Relaxed point defects in HfMgCl3I3 (R3)

Each is one defect in a periodic cell, named by the atoms that it adds and removes. Nearby atoms may have rearranged, and its site needn't be the most stable one. Unless it was free, the lattice is the bulk crystal's, which may come from another functional.

S in place of one Cl atom (Cl17Hf6I18Mg6S, charge -1), loosely relaxed in r2SCAN+rVV10:
48
Lattice="-3.4241 -9.8845 6.4021 -10.2722 1.9769 6.4021 -10.2722 -1.9769 -6.4021" pbc="T T T"
I -11.454 -3.956 -4.657
S -9.009 -3.619 -1.459
Cl -13.001 -6 -1.382
Cl -12.379 -2.243 -1.367
Cl -5.416 -2.249 -1.375
Cl -15.823 -3.557 -1.32
Hf -10.169 -2.111 -0.171
Mg -6.989 -3.89 -0.131
Hf -13.693 -7.9 0.021
Mg -13.648 -3.907 -0.038
Hf -3.425 -1.988 0.028
Hf -17.117 -1.976 0.075
I -14.809 -9.886 1.708
I -18.276 -7.894 1.711
I -11.428 -7.887 1.705
I -14.856 -5.953 1.683
I -7.996 -5.97 1.707
I -18.237 -3.968 1.728
I -11.396 -3.964 1.676
I -4.573 -3.966 1.652
I -8.021 -1.956 1.719
I -18.255 -0.004 1.708
I -11.407 -0.047 1.675
I -4.571 -0.034 1.719
I -14.864 -1.968 1.761
Cl -12.94 -9.902 5.013
Cl -15.841 -7.521 5.034
Cl -16.361 -4.039 5.048
Cl -19.809 -9.95 5.077
Cl -6.086 -9.937 5.073
Cl -22.668 -7.531 5.057
Cl -8.976 -7.529 5.056
Cl -19.153 -6.26 5.054
Cl -12.307 -6.28 5.07
Cl -5.454 -6.278 5.051
Cl -9.555 -4.019 5.07
Cl -12.38 -1.586 5.056
Cl -8.874 -0.321 5.093
Mg -13.741 -8.004 6.392
Mg -20.53 -7.91 6.385
Mg -6.846 -7.927 6.38
Hf -17.116 -5.918 6.425
Hf -10.293 -5.95 6.435
Mg -10.272 -1.974 6.396
I -18.234 -7.922 8.109
I -11.373 -7.905 8.124
I -14.852 -5.925 8.107
I -11.436 -3.988 8.127

S in place of one Cl atom (Cl17Hf6I18Mg6S, charge +1), loosely relaxed in r2SCAN+rVV10:
48
Lattice="-3.4241 -9.8845 6.4021 -10.2722 1.9769 6.4021 -10.2722 -1.9769 -6.4021" pbc="T T T"
I -11.451 -4.023 -4.64
I -8.108 -2.313 -3.779
S -8.857 -3.468 -1.802
Cl -12.397 -2.197 -1.462
Cl -13.054 -5.986 -1.428
Cl -5.357 -2.255 -1.415
Cl -15.936 -3.555 -1.277
Mg -6.774 -3.925 -0.208
Hf -10.29 -1.869 -0.203
Mg -13.68 -3.95 -0.116
Hf -13.766 -7.895 -0.009
Hf -3.38 -1.99 0.018
Hf -17.187 -2.241 0.306
I -11.237 -4.042 1.339
I -8.033 -1.952 1.498
I -14.782 -9.965 1.611
I -7.974 -5.9 1.592
I -4.553 -3.977 1.646
I -11.429 -0.046 1.606
I -18.258 -7.971 1.706
I -14.801 -5.947 1.721
I -4.582 -0.058 1.688
I -11.485 -7.952 1.78
I -14.818 -2.009 1.78
I -18.272 -4.172 1.906
Cl -12.967 -9.81 4.921
Cl -19.027 -6.148 4.933
Cl -6.068 -9.962 5.029
Cl -15.769 -7.513 5.021
Cl -8.97 -7.539 4.995
Cl -22.629 -7.395 5.015
Cl -12.29 -6.225 5.05
Cl -5.5 -6.237 5.034
Cl -16.2 -4.034 5.018
Cl -12.38 -1.606 5.007
Cl -9.528 -4.03 5.054
Cl -8.918 -0.406 5.276
Cl -20.404 -9.873 5.746
Mg -6.862 -7.964 6.325
Mg -20.476 -7.466 6.294
Mg -13.667 -7.855 6.362
Hf -10.246 -5.969 6.412
Hf -17.007 -5.898 6.411
Mg -10.368 -2.077 6.393
I -18.254 -7.869 8.066
I -11.367 -7.935 8.106
I -11.443 -4.039 8.111
I -14.833 -5.941 8.167

S in place of one Cl atom (Cl17Hf6I18Mg6S, atomic moments summing to 0.6 μB), loosely relaxed in r2SCAN+rVV10:
48
Lattice="-3.4241 -9.8845 6.4021 -10.2722 1.9769 6.4021 -10.2722 -1.9769 -6.4021" pbc="T T T"
I -11.47 -3.985 -4.641
I -7.995 -2.149 -4.24
S -8.945 -3.529 -1.616
Cl -13.024 -6 -1.392
Cl -12.388 -2.231 -1.406
Cl -5.396 -2.239 -1.395
Cl -15.896 -3.521 -1.261
Mg -6.885 -3.893 -0.188
Hf -10.221 -2.001 -0.19
Mg -13.693 -3.924 -0.085
Hf -13.734 -7.903 0.015
Hf -3.405 -1.991 0.025
Hf -17.166 -2.041 0.251
I -11.311 -4.021 1.499
I -7.995 -5.945 1.615
I -4.576 -3.967 1.639
I -8.028 -1.952 1.628
I -11.421 -0.052 1.615
I -14.805 -9.924 1.669
I -18.267 -7.924 1.707
I -11.443 -7.926 1.729
I -14.82 -5.958 1.715
I -4.582 -0.058 1.707
I -18.258 -4.054 1.825
I -14.813 -2.007 1.788
Cl -12.943 -9.878 4.952
Cl -15.809 -7.523 5.018
Cl -8.972 -7.529 5.022
Cl -5.475 -6.261 5.047
Cl -19.099 -6.193 4.985
Cl -16.284 -4.035 5.025
Cl -12.375 -1.594 5.043
Cl -6.078 -9.95 5.059
Cl -22.658 -7.503 5.062
Cl -12.302 -6.261 5.06
Cl -9.55 -4.017 5.069
Cl -8.902 -0.309 5.226
Cl -20.029 -9.912 5.311
Mg -20.492 -7.704 6.323
Mg -13.701 -7.95 6.365
Mg -6.86 -7.949 6.36
Hf -10.273 -5.961 6.425
Hf -17.063 -5.912 6.399
Mg -10.305 -2.01 6.413
I -18.251 -7.905 8.069
I -11.376 -7.934 8.115
I -14.857 -5.946 8.134
I -11.446 -4.018 8.114
